Relaxed structures from a DFT study of Al on Ta's site in TaN (P-6m2)

They can include metastable forms and reference structures, such as a clean host or a free molecule. Learned potentials proposed many of the starting structures, and made any amorphous part.

A periodic cell (AlN48Ta47), relaxed in PBEsol:
96
Lattice="0 -10.1294 0 -8.7723 5.0647 0 0 0 -11.4834" pbc="T T T"
N 0 -8.439 -10.048
N -4.391 -5.912 -10.05
N -1.464 -5.91 -10.048
N -5.848 -3.374 -10.048
N -2.926 -3.378 -10.048
N -7.31 -0.838 -10.05
N -4.384 -0.846 -10.048
N -1.457 -0.847 -10.05
N -8.769 1.69 -10.01
N -5.851 1.69 -10.01
N -2.922 1.687 -10.048
N -7.31 4.217 -10.01
Ta -1.462 -7.597 -8.614
Ta -8.765 -5.065 -8.616
Ta -5.855 -5.064 -8.616
Ta -2.927 -5.067 -8.613
Ta -0.004 -5.059 -8.616
Ta -7.31 -2.529 -8.613
Ta -4.386 -2.533 -8.614
Ta -1.459 -2.539 -8.616
Ta -5.844 0.006 -8.616
Ta -2.921 -0.002 -8.613
Ta -7.31 2.532 -8.623
Ta -4.389 2.525 -8.616
N 0 -8.44 -7.176
N -7.31 -5.908 -7.175
N -4.387 -5.91 -7.174
N -1.463 -5.91 -7.176
N -5.848 -3.375 -7.176
N -2.925 -3.377 -7.176
N -0.001 -3.377 -7.175
N -7.31 -0.843 -7.174
N -4.385 -0.845 -7.176
N -1.461 -0.845 -7.174
N -5.847 1.687 -7.175
N -2.923 1.687 -7.176
Ta -1.462 -7.597 -5.743
Ta -5.848 -5.065 -5.742
Ta -2.925 -5.066 -5.743
Ta 0.001 -5.065 -5.742
Ta -7.31 -2.531 -5.743
Ta -4.386 -2.533 -5.743
Ta -1.462 -2.532 -5.743
Ta -5.848 0 -5.742
Ta -2.923 -0.001 -5.743
Ta 0 0 -5.743
Ta -7.31 2.532 -5.743
Ta -4.386 2.533 -5.742
N 0 -8.44 -4.309
N -7.31 -5.908 -4.311
N -4.387 -5.91 -4.311
N -1.463 -5.91 -4.309
N -5.848 -3.375 -4.309
N -2.925 -3.377 -4.309
N -0.001 -3.377 -4.311
N -7.31 -0.843 -4.311
N -4.385 -0.845 -4.309
N -1.461 -0.845 -4.311
N -5.847 1.687 -4.311
N -2.923 1.687 -4.309
Ta -1.462 -7.597 -2.871
Ta -8.765 -5.064 -2.869
Ta -5.855 -5.064 -2.869
Ta -2.927 -5.067 -2.872
Ta -0.004 -5.059 -2.869
Ta -7.31 -2.529 -2.872
Ta -4.386 -2.533 -2.871
Ta -1.459 -2.539 -2.869
Ta -5.844 0.006 -2.869
Ta -2.921 -0.002 -2.872
Ta -7.31 2.532 -2.862
Ta -4.389 2.525 -2.869
N -8.769 1.69 -1.475
N -5.851 1.69 -1.475
N -7.31 4.217 -1.475
N 0 -8.439 -1.437
N -4.391 -5.912 -1.435
N -1.464 -5.91 -1.437
N -5.848 -3.374 -1.437
N -2.926 -3.378 -1.437
N -7.31 -0.838 -1.435
N -4.384 -0.846 -1.437
N -1.457 -0.847 -1.435
N -2.922 1.687 -1.437
Ta -1.462 -7.597 -0.001
Ta -5.86 -5.087 -0.001
Ta -2.924 -5.065 -0.001
Ta -7.31 -2.532 -0.001
Ta -4.386 -2.533 -0.001
Ta -1.437 -2.532 -0.001
Ta -8.759 0.021 -0.001
Ta -5.861 0.021 -0.001
Ta -2.924 0 -0.001
Al -7.31 2.533 0
Ta -4.411 2.533 -0.001
Ta -8.76 5.042 -0.001
